Relaxed surfaces of Nb4N3Ir2 (R3m)

Miller indices refer to the conventional cell with roughly a = 2.9 Å, c = 45.2 Å. A slab's termination, or an adsorbate's site, needn't be the most stable one. Unless it was free, the lattice is the bulk crystal's, which may come from another functional.

A (0001) slab (2 Ir, 3 N and 4 Nb atoms), relaxed in r2SCAN:
9
Lattice="2.9099 0 0 -1.455 2.5201 0 0 0 27.7339" pbc="T T F"
Ir 0 0 7.456
Nb 0 1.68 9.539
N 0 0 11.013
Nb 0 1.68 12.433
N 0 0 13.879
Nb 0 1.68 15.325
N 0 0 16.745
Nb 0 1.68 18.22
Ir 0 0 20.302

A (0001) slab with F added as an adsorbate (1 F, 14 Ir, 21 N and 28 Nb atoms), relaxed in r2SCAN with the first 35 atoms held:
64
Lattice="-1.455 7.5603 0 -7.2749 2.5201 0 0 0 27.7339" pbc="T T F"
Ir 0 0 6.206
Ir -4.365 2.52 6.206
Ir -1.455 2.52 6.206
Ir -5.82 5.04 6.206
Ir -2.91 5.04 6.206
Ir -7.275 7.56 6.206
Ir -4.365 7.56 6.206
Nb -2.91 1.68 8.289
Nb -7.275 4.2 8.289
Nb -4.365 4.2 8.289
Nb -1.455 4.2 8.289
Nb -5.82 6.72 8.289
Nb -2.91 6.72 8.289
Nb -7.275 9.24 8.289
N 0 0 9.763
N -4.365 2.52 9.763
N -1.455 2.52 9.763
N -5.82 5.04 9.763
N -2.91 5.04 9.763
N -7.275 7.56 9.763
N -4.365 7.56 9.763
Nb -2.91 1.68 11.183
Nb -7.275 4.2 11.183
Nb -4.365 4.2 11.183
Nb -1.455 4.2 11.183
Nb -5.82 6.72 11.183
Nb -2.91 6.72 11.183
Nb -7.275 9.24 11.183
N 0 0 12.629
N -4.365 2.52 12.629
N -1.455 2.52 12.629
N -5.82 5.04 12.629
N -2.91 5.04 12.629
N -7.275 7.56 12.629
N -4.365 7.56 12.629
Nb -2.91 1.68 14.075
Nb -7.275 4.201 14.076
Nb -4.365 4.2 14.075
Nb -1.455 4.2 14.076
Nb -5.82 6.72 14.076
Nb -2.91 6.72 14.076
Nb -7.275 9.24 14.075
N -7.274 2.521 15.491
N -4.365 2.52 15.489
N -1.455 2.522 15.491
N -5.822 5.039 15.491
N -2.909 5.039 15.491
N -7.273 7.559 15.491
N -4.367 7.561 15.491
Nb -2.921 1.69 16.97
Nb -7.272 4.201 16.971
Nb -4.368 4.186 16.97
Nb -1.456 4.198 16.971
Nb -5.821 6.722 16.97
Nb -2.91 6.72 16.962
Nb -7.261 9.245 16.97
Ir -4.364 2.518 19.042
Ir -1.433 2.516 19.045
Ir -5.828 5.062 19.045
Ir -2.911 5.061 19.04
Ir -7.289 7.543 19.045
Ir -1.473 7.549 19.04
Ir -4.347 7.551 19.04
F -4.366 2.526 21.043

A (0001) slab with F added as an adsorbate (1 F, 14 Ir, 21 N and 28 Nb atoms), relaxed in r2SCAN with the first 35 atoms held:
64
Lattice="-1.455 7.5603 0 -7.2749 2.5201 0 0 0 27.7339" pbc="T T F"
Ir 0 0 6.206
Ir -4.365 2.52 6.206
Ir -1.455 2.52 6.206
Ir -5.82 5.04 6.206
Ir -2.91 5.04 6.206
Ir -7.275 7.56 6.206
Ir -4.365 7.56 6.206
Nb -2.91 1.68 8.289
Nb -7.275 4.2 8.289
Nb -4.365 4.2 8.289
Nb -1.455 4.2 8.289
Nb -5.82 6.72 8.289
Nb -2.91 6.72 8.289
Nb -7.275 9.24 8.289
N 0 0 9.763
N -4.365 2.52 9.763
N -1.455 2.52 9.763
N -5.82 5.04 9.763
N -2.91 5.04 9.763
N -7.275 7.56 9.763
N -4.365 7.56 9.763
Nb -2.91 1.68 11.183
Nb -7.275 4.2 11.183
Nb -4.365 4.2 11.183
Nb -1.455 4.2 11.183
Nb -5.82 6.72 11.183
Nb -2.91 6.72 11.183
Nb -7.275 9.24 11.183
N 0 0 12.629
N -4.365 2.52 12.629
N -1.455 2.52 12.629
N -5.82 5.04 12.629
N -2.91 5.04 12.629
N -7.275 7.56 12.629
N -4.365 7.56 12.629
Nb -2.91 1.681 14.072
Nb -7.274 4.2 14.072
Nb -4.365 4.2 14.075
Nb -1.454 4.2 14.078
Nb -5.82 6.721 14.078
Nb -2.91 6.72 14.072
Nb -7.275 9.24 14.078
N -7.274 2.519 15.486
N -4.367 2.521 15.49
N -1.455 2.521 15.486
N -5.818 5.042 15.49
N -2.91 5.038 15.49
N -7.275 7.56 15.497
N -4.366 7.56 15.486
Nb -2.914 1.681 16.953
Nb -7.272 4.203 16.953
Nb -4.365 4.2 16.972
Nb -1.453 4.188 16.98
Nb -5.811 6.728 16.98
Nb -2.908 6.717 16.953
Nb -7.286 9.245 16.98
Ir -0.067 0.042 19.034
Ir -1.458 2.441 19.034
Ir -4.356 2.521 19.039
Ir -5.824 5.032 19.039
Ir -2.915 5.047 19.039
Ir -7.275 7.56 19.042
Ir -4.295 7.597 19.034
F -1.455 0.84 20.852
